Relaxed structures: amorphous SiO2/HfO2 with an oxide layer of 75% Cs and 25% Ac

Each slab has the added oxide between SiO2 below and HfO2 above. Learned potentials melted, quenched and relaxed it. DFT then relaxed only its middle, for up to 12 steps.

A slab (Ac2Cs6Hf24O102Si24), relaxed in r2SCAN:
158
Lattice="10.5 0 0 0 10.5 0 0 0 30" pbc="T T F"
O 0.84 8.941 5.014
O 9.098 7.178 5.256
O 5.346 7.885 5.333
O 3.725 9.862 5.277
O 8.989 4.465 5.519
O 6.382 10.398 5.468
O 1.665 0.791 5.581
O 8.192 1.866 5.674
O 2.261 3.598 5.745
O 4.191 5.452 5.71
O 6.791 5.821 5.734
Si 2.143 9.735 5.718
Si 9.937 8.491 5.793
Si 5.168 9.394 5.901
O 8.937 9.77 5.883
Si 8.383 5.905 6.003
Si 5.375 6.476 6.132
Si 7.77 0.373 6.182
Si 1.586 2.216 6.343
Si 9.028 3.075 6.37
O 0.037 2.566 6.549
Si 2.922 4.879 6.537
O 1.899 6.135 6.776
O 2.336 8.826 7.079
O 10.449 7.977 7.248
O 5.347 9.317 7.53
O 8.534 5.994 7.628
Si 1.474 7.513 7.556
O 2.355 1.893 7.729
O 5.153 6.781 7.729
O 7.542 0.557 7.777
O 8.458 3.424 7.868
O 3.437 4.273 7.968
Si 5.214 8.133 8.644
Si 8.52 4.809 8.739
Si 2.932 2.97 8.783
O 1.489 7.491 9.204
Si 7.423 10.203 9.173
O 6.505 8.839 9.44
O 1.565 3.458 9.522
O 9.915 5.05 9.57
O 4.077 8.033 9.727
O 8.864 9.611 9.651
O 3.876 2.293 9.888
O 7.402 4.628 9.886
O 9.754 2.029 10.038
O 7.167 0.942 10.218
Si 0.696 2.554 10.555
Si 1.218 7.701 10.8
O 1.649 1.329 10.997
Si 8.432 1.688 10.964
O 3.875 10.4 10.977
Si 10.278 5.104 11.15
Si 3.969 8.82 11.145
Si 3.299 1.42 11.21
O 6.604 6.324 11.325
O 0.043 8.698 11.305
Si 9.101 9.433 11.253
O 0.906 6.231 11.416
Si 7.455 4.799 11.584
O 2.541 8.2 11.636
O 7.925 3.002 11.716
O 0.395 3.686 11.713
O 9.031 0.446 11.929
Cs 3.721 4.951 12.012
O 8.953 5.414 11.996
O 7.928 8.601 12.012
O 5.208 8.436 12.116
Si 6.652 7.607 12.278
O 3.663 2.083 12.568
O 6.682 4.572 13.053
Cs 6.064 1.634 13.806
O 6.737 7.125 13.819
Si 6.337 5.579 14.372
Cs 9.477 3.386 14.544
O 4.796 5.479 14.685
Cs 3.155 8.745 14.724
O 7.421 5.171 15.519
Cs 7.824 9.33 15.716
O 7.1 1.732 16.459
Cs 2.824 4.555 16.526
O 9.498 7.141 16.713
O 4.879 9.534 16.804
O 6.495 7.213 17.219
O 2.904 7.469 17.189
Hf 8.056 5.974 17.29
O 10.043 0.882 17.494
Hf 8.376 1.962 17.84
O 9.248 3.939 17.793
Hf 4.691 7.896 17.893
Ac 5.202 0.834 18.332
Ac 0.688 7.836 18.294
O 7.5 0.059 18.769
O 4.041 3.074 18.851
O 1.973 10.005 18.937
O 6.991 5.505 19.041
O 6.787 2.796 19.124
O 1.505 5.636 19.051
O 1.352 2.666 19.165
Hf 0.438 0.767 19.3
O 4.293 6.144 19.317
O 9.447 6.32 19.317
Hf 0.036 4.28 19.453
Hf 5.334 4.408 19.602
O 4.53 9.048 19.574
O 9.375 2.012 19.848
O 9.845 9.64 20.013
Hf 7.96 9.737 20.525
O 4.038 1.006 20.607
Hf 2.855 2.635 20.629
Hf 2.74 5.939 20.651
Hf 8.022 6.044 20.658
Hf 2.998 9.755 20.667
Hf 7.856 2.728 20.84
O 9.195 4.345 20.937
O 2.036 7.849 20.991
O 7.228 7.913 21.018
O 4.01 4.308 21.113
O 1.533 0.894 21.185
O 1.459 4.347 21.207
O 7.036 0.897 21.267
O 6.667 4.426 21.256
O 2.791 2.636 22.863
O 8.039 2.647 22.855
O 2.793 6.142 22.862
O 8.043 6.133 22.855
O 2.789 9.638 22.863
O 8.037 9.635 22.854
O 0.265 2.64 23.049
O 5.513 2.64 23.049
O 5.516 6.139 23.047
O 0.263 9.64 23.049
O 0.268 6.141 23.054
O 5.512 9.64 23.05
Hf 1.382 0.89 23.345
Hf 6.629 0.89 23.338
Hf 1.385 4.39 23.345
Hf 6.636 4.39 23.34
Hf 1.384 7.891 23.347
Hf 6.631 7.89 23.337
Hf 4.051 2.638 24.445
Hf 9.297 2.639 24.439
Hf 4.053 6.138 24.443
Hf 9.297 6.137 24.441
Hf 4.047 9.638 24.446
Hf 9.296 9.638 24.438
O 2.756 0.888 24.817
O 8.006 0.891 24.803
O 2.761 4.391 24.815
O 8.009 4.391 24.816
O 2.759 7.891 24.819
O 8.007 7.887 24.807
O 5.199 0.889 24.87
O 10.446 0.889 24.867
O 5.203 4.389 24.868
O 10.45 4.388 24.869
O 5.201 7.888 24.866
O 10.448 7.891 24.87

A slab (Ac2Cs6Hf24O102Si24), relaxed in r2SCAN:
158
Lattice="10.5 0 0 0 10.5 0 0 0 30" pbc="T T F"
O 9.739 0.756 5.056
O 1.187 9.284 5.185
O 9.006 8.667 5.383
O 8.738 3.546 5.482
O 8.251 6.157 5.467
Si 10.173 9.781 5.642
O 2.245 6.961 5.842
O 3.973 8.956 5.785
O 6.047 0.08 5.901
Si 9.345 2.083 5.966
O 5.645 2.652 5.992
O 3.972 4.904 5.992
O 6.487 8.022 6.054
Si 2.411 8.58 6.057
Si 8.047 7.609 6.181
Si 8.325 4.835 6.404
O 3.032 2.526 6.51
Si 5.438 9.182 6.46
O 0.265 2.458 6.632
Si 4.377 3.445 6.624
Si 6.451 1.424 6.704
O 8.058 1.578 6.827
Si 2.793 5.747 6.771
O 1.712 4.614 7.242
Si 1.647 2.975 7.265
O 6.914 4.845 7.251
O 10.213 9.863 7.263
O 9.506 5.06 7.517
O 2.159 9.079 7.593
O 8.411 7.379 7.789
O 3.34 6.514 8.083
O 5.422 9.258 8.103
O 5.941 1.275 8.237
O 4.755 3.789 8.184
O 0.404 7.352 8.186
Si 0.667 8.96 8.207
Si 9.608 6.411 8.415
Si 6.05 4.673 8.632
O 1.731 2.239 8.694
Si 6.062 10.42 9.111
O 5.38 5.942 9.472
Si 3.778 6.374 9.605
O 7.666 10.363 9.595
O 9.8 1.654 9.707
O 7.011 3.944 9.704
O 0.267 9.358 9.661
Si 0.876 1.975 10.029
O 9.49 6.124 10.021
O 2.796 5.234 10.186
O 3.531 7.766 10.411
Si 8.63 0.826 10.521
O 5.232 10.419 10.455
O 1.425 0.731 10.928
O 1.106 3.261 10.928
Si 0.508 9.903 11.125
Si 7.338 3.522 11.242
O 7.713 1.932 11.266
Si 2.031 4.498 11.396
Si 9.663 5.678 11.644
Cs 6.955 7.843 11.561
O 9.499 10.377 11.587
O 8.647 4.355 11.732
Si 2.938 8.285 11.873
O 1.323 8.778 11.928
O 0.797 5.418 11.964
Si 4.969 0.159 12.067
O 4.365 1.676 12.157
O 6.001 3.768 12.16
O 3.689 9.648 12.298
O 3.23 4.011 12.354
Si 4.569 3.158 12.775
O 9.272 6.707 12.772
O 3.084 7.112 12.897
O 6.121 10.281 13.054
Cs 1.726 0.88 14.044
O 4.583 3.145 14.368
Ac 1.34 6.695 14.501
O 1.54 3.659 15.1
Cs 4.724 8.459 15.24
O 3.473 5.938 15.341
O 1.8 8.665 15.449
Cs 7.264 5.594 15.731
Hf 3.476 4.149 15.857
Cs 6.64 1.544 15.973
O 0.725 1.171 16.757
Hf 0.547 3.074 16.798
O 9.227 3.888 17.018
O 5.154 3.972 16.985
Cs 8.933 9.38 17.176
O 2.149 4.218 17.442
Ac 1.994 9.506 17.801
O 0.393 7.889 18.426
O 6.855 0.014 18.524
O 4.093 10.489 18.532
O 6.98 7.768 18.567
O 3.9 7.868 18.605
O 7.261 2.575 18.683
O 3.73 2.558 18.861
O 0.343 3.055 18.958
Hf 5.497 3.69 18.958
Hf 8.802 3.919 19.063
Hf 5.52 9.162 19.141
Hf 2.325 3.987 19.418
O 6.988 5.006 19.393
O 4.138 5.019 19.703
O 9.326 5.728 19.729
O 1.819 0.362 19.925
O 9.168 0.375 19.934
O 1.741 5.728 20.106
Hf 7.268 1.128 20.182
Hf 7.458 6.811 20.198
Hf 0.245 7.156 20.195
Hf 3.767 1.114 20.264
Hf 3.56 6.872 20.281
Hf 0.221 1.46 20.366
O 5.534 2.545 20.708
O 5.517 7.704 20.746
O 5.511 10.461 20.709
O 8.946 2.806 20.772
O 8.971 8.026 20.809
O 2.026 8.118 20.809
O 2.064 2.68 20.889
O 0.233 1.494 22.436
O 3.758 1.494 22.439
O 7.246 1.492 22.442
O 0.248 6.744 22.434
O 3.768 6.746 22.432
O 7.258 6.743 22.437
O 0.25 4.019 22.634
O 3.756 4.021 22.635
O 7.252 4.022 22.64
O 0.249 9.272 22.627
O 3.753 9.273 22.625
O 7.252 9.273 22.634
Hf 2.001 2.913 22.919
Hf 5.504 2.908 22.928
Hf 8.998 2.907 22.925
Hf 2.002 8.163 22.912
Hf 5.504 8.159 22.916
Hf 9 8.158 22.918
Hf 0.245 0.245 24.019
Hf 3.75 0.244 24.02
Hf 7.248 0.245 24.027
Hf 0.254 5.497 24.02
Hf 3.759 5.499 24.02
Hf 7.256 5.499 24.027
O 1.992 1.543 24.386
O 5.498 1.541 24.405
O 8.991 1.542 24.403
O 2.005 4.357 24.443
O 9.007 4.351 24.449
O 2.009 6.797 24.383
O 5.509 6.795 24.395
O 9.005 6.794 24.397
O 1.999 9.604 24.437
O 5.495 9.598 24.443
O 9.001 9.599 24.445
O 5.503 4.353 24.451

A slab (Ac2Cs6Hf24O102Si24), relaxed in r2SCAN:
158
Lattice="10.5 0 0 0 10.5 0 0 0 30" pbc="T T F"
O 8.508 2.124 5.183
O 2.84 7.321 5.233
O 8 7.351 5.193
O 0.157 7.94 5.15
O 0.565 1.267 5.337
O 2.162 9.77 5.347
O 5.884 2.443 5.422
O 5.411 6.386 5.397
O 9.048 9.944 5.548
O 3.276 1.653 5.553
O 7.429 4.682 5.551
Si 1.643 8.293 5.73
Si 9.534 1 5.815
Si 9.2 8.319 5.799
Si 7.337 3.072 5.856
Si 6.974 6.236 5.869
Si 1.981 0.748 5.962
Si 3.934 6.487 6.092
O 3.195 5.057 6.317
Si 4.66 1.943 6.372
O 4.979 0.571 7.188
O 1.437 8.235 7.327
O 9.583 1.3 7.419
O 9.196 7.953 7.402
O 7.467 2.858 7.464
O 4.41 3.12 7.461
O 7.012 6.582 7.47
O 4.149 7.168 7.534
O 1.915 0.639 7.608
Si 3.121 4.091 7.605
O 1.792 3.168 7.737
O 7.395 0.229 8.034
Si 8.22 1.629 8.222
Si 5.835 0.018 8.441
Si 8.152 7.243 8.431
Si 1.863 1.843 8.699
O 5.441 8.963 8.671
O 3.11 4.984 8.942
Si 1.448 8.326 8.906
Si 4.347 7.846 8.959
O 8.7 5.993 9.338
O 2.968 8.562 9.44
O 0.934 6.895 9.497
O 7.787 8.373 9.484
O 3.196 1.975 9.609
O 0.502 9.42 9.646
O 8.535 2.171 9.673
O 0.664 1.774 9.768
O 5.741 0.723 9.909
O 4.648 6.676 10.112
Si 3.639 5.395 10.394
Si 8.67 5.732 10.936
Si 3.534 2.507 11.113
O 4.184 4.035 11.095
Si 1.005 6.616 11.091
Si 7.743 8.549 11.085
Si 8.359 2.654 11.181
O 8.051 4.274 11.299
Si 0.199 9.397 11.251
Si 0.705 1.789 11.393
O 2.431 5.907 11.384
O 10.208 5.744 11.519
O 6.497 9.441 11.469
O 7.835 6.97 11.647
O 9.124 9.279 11.559
Si 5.96 0.638 11.683
O 7.19 1.798 11.836
O 0.792 0.242 11.918
O 4.492 1.504 11.861
O 9.82 2.456 11.911
O 2.051 2.573 11.868
O 0.951 8.066 11.863
O 5.865 0.261 13.321
Cs 4.121 8.291 13.363
Cs 7.423 3.685 14.471
Cs 9.111 7.415 14.783
Hf 6.626 0.145 15.147
O 8.464 0.588 15.205
O 6.299 8.621 15.408
Cs 2.745 1.065 15.944
O 5.784 1.863 15.893
O 1.576 6.331 15.861
Cs 4.144 4.95 16.127
O 0.54 9.2 16.102
O 3.699 8.678 16.473
Cs 10.398 3.942 16.689
O 7.824 5.476 16.747
Hf 1.83 7.95 16.788
Hf 5.513 8.576 17.282
O 6.549 10.338 17.326
Ac 9.434 10.455 17.41
Hf 6.162 1.826 17.871
O 0.842 1.161 18.005
O 5.515 6.72 18.075
O 5.202 3.526 18.155
O 8.047 2.288 18.442
Hf 7.514 6.07 18.509
O 8 8.077 18.463
O 1.298 7.693 18.677
O 1.51 3.575 18.925
O 4.655 1.194 19.022
O 4.654 8.803 19.224
O 9.028 4.979 19.412
Hf 1.321 1.843 19.782
O 9.93 9.991 19.857
O 6.268 5.122 19.999
O 3.608 5.252 19.954
Hf 4.721 3.576 20.096
Hf 4.819 6.844 20.07
Hf 8.261 3.32 20.195
Ac 1.118 5.473 20.203
O 2.43 10.469 20.204
Hf 1.162 8.919 20.29
Hf 8.156 8.959 20.333
O 6.705 10.293 20.346
Hf 4.671 10.363 20.429
O 10.019 2.458 20.718
O 3.093 2.473 20.816
O 6.443 2.564 20.777
O 2.892 7.619 20.843
O 6.594 7.597 20.819
O 10.036 7.623 20.853
O 1.25 3.763 22.423
O 4.747 3.77 22.421
O 8.249 3.764 22.418
O 1.251 9.011 22.422
O 4.748 9.019 22.419
O 8.245 9.015 22.419
O 1.248 1.234 22.615
O 4.747 1.242 22.613
O 8.249 1.237 22.615
O 1.248 6.484 22.616
O 4.748 6.492 22.619
O 8.248 6.487 22.61
Hf 2.997 2.355 22.904
Hf 6.498 2.355 22.902
Hf 9.999 2.351 22.904
Hf 2.997 7.603 22.906
Hf 6.499 7.605 22.902
Hf 9.999 7.601 22.901
Hf 1.247 5.015 24.008
Hf 4.747 5.018 24.007
Hf 8.247 5.017 24.002
Hf 1.247 10.265 24.006
Hf 4.747 10.269 24.003
Hf 8.246 10.266 24.004
O 2.997 0.914 24.43
O 6.497 0.916 24.428
O 9.998 0.912 24.434
O 2.999 3.722 24.379
O 6.498 3.723 24.376
O 9.998 3.721 24.376
O 2.996 6.164 24.434
O 6.501 6.165 24.429
O 9.995 6.163 24.431
O 2.999 8.973 24.38
O 6.498 8.973 24.377
O 9.996 8.971 24.373

A slab (Ac2Cs6Hf24O102Si24), relaxed in r2SCAN:
158
Lattice="10.5 0 0 0 10.5 0 0 0 31" pbc="T T F"
O 2.934 7.616 5.4
O 2.021 5.082 5.553
O 2.283 10.496 5.768
O 10.009 3.853 5.919
O 4.697 5.555 5.958
Si 3.159 6.142 6.084
O 1.854 2.555 6.173
O 7.084 4.106 6.174
Si 2.674 8.983 6.282
Si 1.091 3.98 6.352
O 6.705 0.15 6.532
O 4.266 1.364 6.74
O 9.384 10.019 6.729
Si 2.622 1.268 6.752
Si 8.585 3.684 6.765
Si 6.032 5.204 6.848
O 4.204 9.258 6.859
Si 5.177 0.056 7.139
O 8.49 2.088 7.109
O 6.965 6.523 7.102
O 1.292 8.655 7.113
Si 8.154 0.487 7.26
O 9.471 7.399 7.332
Si 10.236 8.835 7.525
O 2.877 6.383 7.671
O 1.141 4.42 7.918
O 8.774 4.814 7.946
Si 8.352 6.4 7.964
O 2.164 1.002 8.312
O 5.543 4.683 8.322
O 3.94 2.706 8.696
Si 2.068 5.465 8.734
O 5.476 10.496 8.702
O 8.065 0.122 8.838
O 10.206 9.215 9.105
O 6.519 2.383 9.286
Si 5.231 3.454 9.312
Si 6.651 0.756 9.495
O 0.963 6.359 9.471
O 8.017 6.618 9.534
Si 2.909 1.819 9.559
O 3.17 5.049 9.781
O 3.686 0.817 10.562
O 2.164 2.853 10.596
Cs 9.666 2.826 10.716
O 4.777 3.725 10.834
Si 10.149 9.101 10.759
O 6.341 0.493 11.066
Si 0.855 6.399 11.081
Si 8.467 6.708 11.088
Si 3.086 4.185 11.207
O 0.831 8.018 11.349
O 8.767 8.293 11.292
O 9.84 5.881 11.392
O 10.232 10.462 11.542
Si 4.799 0.54 11.682
O 1.844 5.319 11.79
O 7.435 5.985 12.113
O 4.451 9.577 12.198
O 3.481 3.81 12.815
O 4.843 1.552 12.947
O 6.273 3.769 12.983
Si 7.431 4.855 13.322
O 3.373 7.411 13.342
Si 4.849 3.137 13.431
Si 4.453 8.52 13.398
Cs 7.901 0.354 13.613
O 6.038 8.079 13.581
O 8.76 4.138 13.749
Cs 1.069 9.203 13.897
O 6.798 5.701 14.663
O 4.168 9.454 14.787
Cs 2.567 5.452 14.921
Si 6.557 7.293 14.892
O 4.754 3.243 15.04
O 7.87 8.012 15.474
O 5.323 7.38 15.989
Cs 9.909 3.847 16.232
O 0.054 7.226 16.178
Si 4.413 8.721 16.214
Cs 2.99 1.451 16.276
O 7.332 1.794 16.642
Ac 6.254 4.087 16.924
O 2.996 8.37 16.948
Hf 8.811 7.684 17.201
O 5.192 9.778 17.165
O 7.979 5.965 17.699
O 4.328 5.061 17.826
Hf 1.188 7.56 17.76
Hf 6.692 0.57 17.912
O 7.929 9.383 18.019
O 10.413 8.925 18.229
O 5.075 1.714 18.527
O 10.462 6.287 18.641
O 7.874 3.72 19.103
O 2.444 7.167 19.446
Ac 3.978 9.23 19.395
O 7.746 0.886 19.618
O 2.632 3.867 19.622
Hf 8.886 5.483 19.594
Hf 4.013 5.613 19.639
O 2.644 0.694 19.816
O 10.209 0.867 19.837
Hf 9.079 9.635 19.79
O 10.265 3.889 19.859
O 5.363 7.104 19.88
O 8.334 7.541 19.993
Hf 3.961 2.357 20.054
Hf 8.853 2.44 20.304
O 5.186 4.161 20.547
O 5.93 9.674 20.663
O 0.533 9.121 20.901
Hf 1.319 4.069 21.19
Hf 6.694 7.853 21.229
Hf 1.159 0.598 21.279
Hf 1.521 7.403 21.337
O 8.067 5.056 21.549
O 2.86 5.643 21.486
O 5.062 1.766 21.641
O 2.484 2.316 21.635
O 0.201 5.821 21.62
O 3.289 8.715 21.636
O 8.216 9.623 21.69
O 10.421 2.296 21.844
O 7.634 2.391 22.128
Hf 6.294 4.303 22.227
Hf 6.429 0.34 22.334
O 5.553 6.205 22.456
O 7.93 7.377 22.882
O 2.372 0.208 23.088
O 5.9 8.9 23.089
O 10.383 0.183 23.211
O 2.008 4.064 23.213
O 2.226 7.324 23.228
Hf 3.584 2.072 23.35
Hf 9.19 1.929 23.502
O 4.632 3.89 23.503
Hf 3.526 5.685 23.527
Hf 9.223 5.752 23.468
O 10.269 7.542 23.465
Hf 3.815 9.108 23.536
O 9.878 3.848 23.707
O 4.811 0.532 23.774
O 7.882 0.345 23.871
Hf 8.886 9.051 23.873
O 7.314 5.264 24.247
Hf 6.44 7.128 24.326
O 4.445 7.275 24.588
Hf 1.191 0.281 24.801
Hf 1.015 3.897 24.907
Hf 1.129 7.434 24.926
O 2.403 2.113 25.013
O 10.399 1.931 25.195
O 2.396 5.539 25.236
O 10.419 5.722 25.248
O 2.484 9.16 25.166
O 7.716 8.255 25.278
O 10.457 9.192 25.351

A slab (Ac2Cs6Hf24O102Si24), relaxed in r2SCAN:
158
Lattice="10.5 0 0 0 10.5 0 0 0 31" pbc="T T F"
O 0.076 7.246 5.449
O 2.615 6.814 5.625
O 3.907 4.44 6.029
O 7.717 6.801 5.978
O 5.443 2.107 6.115
O 1.752 9.341 6.09
O 6.523 4.466 6.166
Si 1.427 7.761 6.2
O 3.986 0.092 6.275
O 5.176 6.732 6.267
Si 9.23 7.217 6.378
Si 3.738 6.014 6.457
O 6.92 10.473 6.461
Si 5.208 3.607 6.592
O 9.103 8.836 6.564
Si 6.545 5.991 6.734
Si 5.449 0.635 6.795
Si 2.524 10.424 7.022
O 1.488 1.186 7.248
Si 8.323 10.082 7.231
O 9.348 0.839 7.433
O 9.539 5.99 7.422
O 10.342 3.313 7.462
O 1.266 7.563 7.817
Si 0.108 1.765 7.943
O 3.376 6.123 8.042
O 5.057 3.62 8.209
Si 10.142 4.735 8.243
O 5.37 0.556 8.414
O 6.45 5.825 8.385
O 2.964 9.984 8.541
O 7.96 9.428 8.658
Si 2.001 6.512 8.813
O 1.083 5.178 8.853
Si 5.653 4.68 9.272
Si 4.172 0.146 9.42
O 9.144 4.49 9.505
O 0.205 1.771 9.568
O 3.599 1.484 10.124
O 6.628 3.818 10.25
Si 8.031 9.348 10.229
O 4.476 5.14 10.292
O 2.234 7.063 10.313
O 4.758 9.629 10.513
O 7.458 7.898 10.745
O 7.447 0.222 10.847
O 9.504 9.064 10.972
Si 0.236 2.182 11.139
Si 9.474 4.787 11.064
O 9.654 6.365 11.285
O 0.231 3.799 11.4
Si 3.19 1.712 11.665
Si 8.847 7.7 11.662
O 1.574 1.588 11.836
Si 4.206 4.719 11.841
O 9.463 1.569 11.92
Si 6.857 3.761 11.852
Si 2.365 7.165 11.974
O 3.582 3.224 12.059
O 8.302 4.415 12.12
Si 4.498 9.534 12.118
Si 7.954 1.017 12.167
O 3.377 8.418 12.347
O 6.914 2.24 12.388
O 3.888 0.526 12.545
O 3.237 5.818 12.467
O 5.67 4.605 12.574
O 1.071 7.313 12.829
O 5.835 9.149 12.92
O 8.334 7.942 13.181
O 7.972 0.042 13.447
Si 7.248 9.079 13.79
Cs 0.589 9.949 14.004
Cs 0.052 5.754 15.06
O 7.007 8.841 15.305
Cs 2.918 2.844 15.42
Cs 4.301 7.758 15.779
O 5.106 1.156 16.52
O 2.273 10.379 16.493
O 9.741 10.06 16.735
Ac 7.417 0.361 17.085
O 8.171 2.521 17.31
O 2.127 4.899 17.33
O 0.615 7.54 17.264
Hf 0.846 9.517 17.617
Hf 3.856 0.327 17.707
Cs 8.248 7.381 17.917
Cs 5.677 3.918 18.026
O 5.381 9.343 17.997
O 3.077 2.172 18.146
O 2.748 8.578 18.399
Hf 1.89 6.493 18.483
Ac 9.376 3.442 19.084
Hf 2.445 3.6 19.361
O 3.544 5.569 19.432
O 7.77 5.037 19.503
O 0.732 5.147 19.528
O 0.809 10.2 19.563
O 7.379 10.239 19.611
O 4.049 0.13 19.853
Hf 5.72 9.092 19.979
O 1.042 2.463 20.166
O 6.526 7.366 20.23
O 1.494 7.447 20.412
Hf 2.506 9.127 20.354
O 3.698 3.06 20.749
O 9.132 1.927 20.836
O 9.274 7.182 20.95
O 4.087 8.037 20.97
O 6.192 2.104 21.069
Hf 7.659 5.991 21.202
Hf 7.642 0.736 21.349
Hf 0.377 0.901 21.272
Hf 4.068 6.037 21.331
Hf 4.431 1.411 21.439
Hf 0.335 6.076 21.39
O 9.336 4.771 21.849
O 5.773 5.156 21.834
O 5.815 10.142 21.834
O 2.253 10.492 21.845
O 2.309 5.183 21.875
O 9.374 10.179 21.904
O 0.569 0.965 23.505
O 4.06 0.965 23.504
O 7.566 0.96 23.502
O 0.573 6.212 23.486
O 4.056 6.213 23.487
O 7.566 6.207 23.484
O 0.568 3.683 23.697
O 4.068 3.684 23.698
O 7.567 3.678 23.688
O 0.57 8.937 23.687
O 4.066 8.937 23.688
O 7.568 8.933 23.681
Hf 2.317 4.8 23.976
Hf 5.818 4.794 23.971
Hf 9.318 4.794 23.971
Hf 9.319 10.05 23.98
Hf 2.318 10.056 23.985
Hf 5.818 10.05 23.98
Hf 0.567 2.213 25.092
Hf 4.067 2.214 25.091
Hf 7.567 2.211 25.088
Hf 0.57 7.46 25.072
Hf 4.066 7.462 25.073
Hf 7.568 7.459 25.067
O 5.816 6.166 25.438
O 9.319 6.163 25.439
O 2.317 0.918 25.467
O 5.818 0.915 25.457
O 9.317 0.913 25.46
O 2.317 3.362 25.511
O 5.821 3.36 25.51
O 9.314 3.358 25.509
O 2.316 6.168 25.451
O 2.318 8.61 25.504
O 5.82 8.606 25.499
O 9.316 8.603 25.497

A slab (Ac2Cs6Hf24O102Si24), relaxed in r2SCAN:
158
Lattice="10.5 0 0 0 10.5 0 0 0 30" pbc="T T F"
O 3.533 9.895 5.104
O 1.272 0.677 5.193
O 3.287 2.171 5.16
O 9.991 2.781 5.547
O 3.229 7.18 5.454
Si 2.821 0.724 5.707
O 2.45 4.68 5.671
O 5.011 3.895 5.848
O 9.232 0.253 5.896
Si 0.002 1.269 5.954
O 7.404 2.807 6.004
Si 3.462 3.5 6.067
Si 3.416 8.642 6.135
Si 2.376 6.126 6.365
Si 8.826 3.444 6.475
O 0.836 6.633 6.527
O 8.62 5.064 6.574
Si 6.089 3.212 6.851
O 1.993 8.897 6.931
O 7.237 9.408 7.022
O 4.726 8.61 7.068
Si 8.752 9.887 7.196
O 3.221 0.674 7.314
O 6.768 6.92 7.268
O 9.786 8.64 7.368
O 0.48 1.343 7.514
Si 0.744 7.982 7.457
O 5.498 1.942 7.673
O 3.233 3.182 7.666
Si 7.53 5.58 7.69
Si 6.188 8.374 7.686
O 6.457 4.384 7.903
O 3.021 6.167 7.88
O 9.069 2.975 8.017
Si 3.953 1.817 8.215
O 8.807 0.345 8.515
Si 9.789 1.639 8.574
O 0.439 4.995 8.859
O 8.443 6.031 8.966
O 1.068 7.511 8.982
Si 1.764 6.011 9.084
O 6.109 8.607 9.291
O 4.148 1.646 9.8
Si 9.556 5.173 9.793
O 10.469 1.788 9.99
O 8.634 3.999 10.391
Si 5.01 9.102 10.353
O 6.848 2.093 10.516
O 2.235 5.618 10.582
O 3.764 8.3 10.706
Si 5.369 1.549 10.93
O 10.18 5.927 11.102
O 5.514 10.41 11.069
Si 7.893 3.005 11.438
Cs 10.172 9.113 11.352
Si 0.173 2.079 11.626
O 0.83 3.597 11.683
Si 1.047 5.186 11.705
O 9.091 2.162 12.107
O 0.932 0.919 12.322
O 4.932 2.238 12.287
Cs 4.867 6.037 12.392
O 6.99 3.741 12.553
O 1.321 5.856 13.104
Si 5.934 2.8 13.54
Cs 3.101 9.836 13.73
O 6.767 1.766 14.361
O 5.177 3.958 14.408
O 2.642 4.218 14.646
Si 2.087 5.749 14.598
O 3.222 6.854 14.574
O 3.832 1.78 14.792
O 5.733 9.182 15.208
Si 3.844 3.292 15.282
Cs 8.677 8.466 15.45
O 0.85 5.815 15.697
Cs 0.413 1.405 16.163
Cs 7.898 4.336 16.216
Ac 5.619 0.721 16.444
Ac 4.822 7.592 16.58
O 4.127 3.327 16.852
O 7.992 0.028 17.062
O 3.618 9.86 17.133
Si 1.449 5.401 17.21
O 1.587 3.804 17.302
O 2.788 6.314 17.281
O 7.261 6.863 17.334
O 0.749 5.869 18.591
O 1.756 1.287 18.714
Hf 2.959 3.057 18.696
O 4.288 1.428 18.829
O 6.37 4.031 18.801
O 9.502 8.49 18.825
Hf 8.393 10.289 18.942
O 9.485 1.632 18.957
O 4.268 8.133 18.978
O 1.735 8.505 19.005
Hf 2.993 10.145 19.014
O 8.893 4.92 19.135
Hf 8.109 6.929 19.103
O 3.704 4.902 19.206
O 6.967 1.202 19.425
Hf 2.73 6.739 19.394
O 7.027 8.871 19.542
Hf 7.964 3.083 19.631
O 1.351 3.413 20.125
O 6.554 6.466 20.322
Hf 0.424 1.524 20.41
Hf 5.366 4.772 20.412
Hf 0.053 5.04 20.447
Hf 0.298 8.541 20.499
Hf 5.359 1.543 20.552
Hf 5.461 8.219 20.556
O 1.489 10.284 20.71
O 4.418 10.143 20.801
O 4.062 3.07 20.883
O 1.371 6.668 20.866
O 9.347 6.806 20.927
O 9.429 10.227 20.891
O 9.462 3.213 21.038
O 4.121 6.655 21.015
O 6.651 3.181 21.119
O 0.052 1.431 22.629
O 5.301 1.441 22.615
O 0.054 4.933 22.631
O 5.302 4.938 22.615
O 0.054 8.435 22.632
O 5.303 8.44 22.611
O 2.774 1.435 22.81
O 8.026 1.444 22.822
O 2.776 4.938 22.813
O 8.028 4.941 22.82
O 2.774 8.438 22.809
O 8.03 8.443 22.82
Hf 3.893 3.187 23.096
Hf 9.145 3.191 23.116
Hf 3.893 6.69 23.096
Hf 9.145 6.691 23.116
Hf 3.892 10.188 23.093
Hf 9.144 10.193 23.114
Hf 1.312 1.433 24.209
Hf 6.553 1.443 24.203
Hf 1.314 4.934 24.21
Hf 6.554 4.942 24.203
Hf 1.312 8.435 24.21
Hf 6.554 8.442 24.2
O 0.022 3.184 24.584
O 2.464 3.184 24.628
O 5.263 3.194 24.571
O 7.705 3.194 24.638
O 0.017 6.683 24.589
O 2.46 6.689 24.628
O 5.262 6.695 24.57
O 7.702 6.692 24.633
O 0.017 10.191 24.588
O 2.461 10.182 24.628
O 5.262 10.192 24.567
O 7.702 10.194 24.634
